Relaxed structures: I4/mmm SnF4(001) on P63/mmc LaSeF(10-10)

2 cells of SnF4(001) on 1 of LaSeF(10-10), with [100] along [1-210]; the film is strained by +3.5% and +0.8% in the plane and −0.1% along its normal. The learned potential PET-MAD placed the film on the substrate, for up to three pairs of terminations. DFT then relaxed up to 6 Å on each side of the interface, with the rest of the substrate held and the rest of the film rigid, and the same atoms of each slab alone.

The interface (50 F, 10 La, 10 Se and 10 Sn atoms), relaxed in r2SCAN+rVV10:
80
Lattice="4.2054 0 0 0 8.193 0 0 0 53.76" pbc="T T F"
F 0 2.047 7.44
La 2.102 2.048 8.652
Se 0.001 4.127 9.807
Se 0 8.161 9.808
F 2.104 2.046 11.01
La 2.102 6.142 11.002
La 0.001 2.049 12.219
F 0.001 6.142 12.243
Se 2.099 4.101 13.442
Se 2.099 8.185 13.441
F 0 2.048 14.656
La 0 6.145 14.656
La 2.103 2.048 15.87
F 2.103 6.145 15.87
Se 0 0 17.084
Se 0 4.096 17.084
F 2.103 2.048 18.298
La 2.103 6.145 18.298
La 0 2.048 19.512
F 0 6.145 19.512
Se 2.103 0.001 20.721
Se 2.103 4.095 20.722
F 0 2.048 21.912
La 0 6.144 21.964
La 2.103 2.047 23.153
F 2.103 6.144 23.165
Se 0 0.042 24.333
Se 0 4.052 24.332
La 2.103 6.143 25.567
F 0 6.143 26.779
F 2.103 4.125 27.175
F 2.103 8.158 27.176
F 0.002 0.039 29.028
F 2.105 2.046 28.971
F 0.001 4.05 29.028
F 2.104 6.142 28.992
Sn 2.105 0.002 29.098
Sn 2.104 4.089 29.096
F 2.105 0.001 30.988
F 0.002 2.045 30.991
F 2.104 4.09 30.986
F 0.003 6.143 30.989
Sn 0.003 2.045 32.885
F 2.105 2.046 32.883
F 0.003 4.093 32.884
Sn 0.003 6.142 32.885
F 2.105 6.142 32.883
F 0.003 8.19 32.884
F 0.003 2.045 34.779
F 2.105 4.093 34.79
F 0.003 6.141 34.779
F 2.105 8.19 34.79
F 2.105 2.045 36.684
F 0.003 4.094 36.683
Sn 2.105 4.093 36.684
F 2.105 6.142 36.684
F 0.003 8.19 36.683
Sn 2.105 8.19 36.684
F 0.002 2.045 38.59
F 2.105 4.093 38.579
F 0.002 6.142 38.59
F 2.105 8.19 38.579
Sn 0.003 2.045 40.484
F 2.105 2.046 40.483
F 0.003 4.093 40.484
Sn 0.003 6.142 40.484
F 2.105 6.142 40.483
F 0.003 8.19 40.484
F 0.003 2.049 42.37
F 0.003 6.145 42.37
F 2.099 4.095 42.515
F 2.099 8.192 42.515
F 2.097 2.041 44.409
Sn 2.099 4.088 44.401
F 4.2 4.087 44.419
F 2.097 6.138 44.409
Sn 2.099 8.185 44.401
F 4.2 8.183 44.419
F 2.095 4.094 46.275
F 2.095 8.19 46.275

The strained slab of I4/mmm SnF4(001) alone (40 F and 10 Sn atoms), relaxed in r2SCAN+rVV10:
50
Lattice="4.2054 0 0 0 8.193 0 0 0 33.6" pbc="T T F"
F 2.105 4.094 7.255
F 2.106 8.192 7.255
F 2.105 2.046 9.112
F 0.003 4.092 9.102
Sn 2.105 4.094 9.123
F 2.106 6.143 9.112
F 0.003 8.19 9.102
Sn 2.105 8.191 9.123
F 2.105 -0.001 11.007
F 2.107 4.095 11.007
F 0.005 2.046 11.116
F 0.005 6.143 11.116
Sn 0.007 2.047 13
F 2.11 2.047 12.999
F 0.007 4.095 13
Sn 0.007 6.143 13
F 2.11 6.144 12.999
F 0.007 8.191 13
F 0.007 2.046 14.895
F 2.109 4.095 14.905
F 0.007 6.143 14.895
F 2.109 8.191 14.905
F 2.11 2.047 16.8
F 0.007 4.095 16.799
Sn 2.11 4.095 16.8
F 2.11 6.143 16.8
F 0.007 8.192 16.799
Sn 2.11 8.191 16.8
F 0.006 2.047 18.705
F 2.11 4.095 18.695
F 0.006 6.143 18.705
F 2.11 8.191 18.695
Sn 0.007 2.047 20.6
F 2.11 2.047 20.599
F 0.007 4.095 20.6
Sn 0.007 6.143 20.6
F 2.11 6.144 20.599
F 0.007 8.191 20.6
F 0.008 2.05 22.486
F 0.008 6.147 22.486
F 2.104 0 22.631
F 2.104 4.097 22.631
F 2.102 2.043 24.524
Sn 2.103 4.09 24.517
F 4.204 4.088 24.535
F 2.102 6.139 24.524
Sn 2.103 8.186 24.517
F 4.204 8.185 24.535
F 2.1 4.095 26.391
F 2.1 8.192 26.391
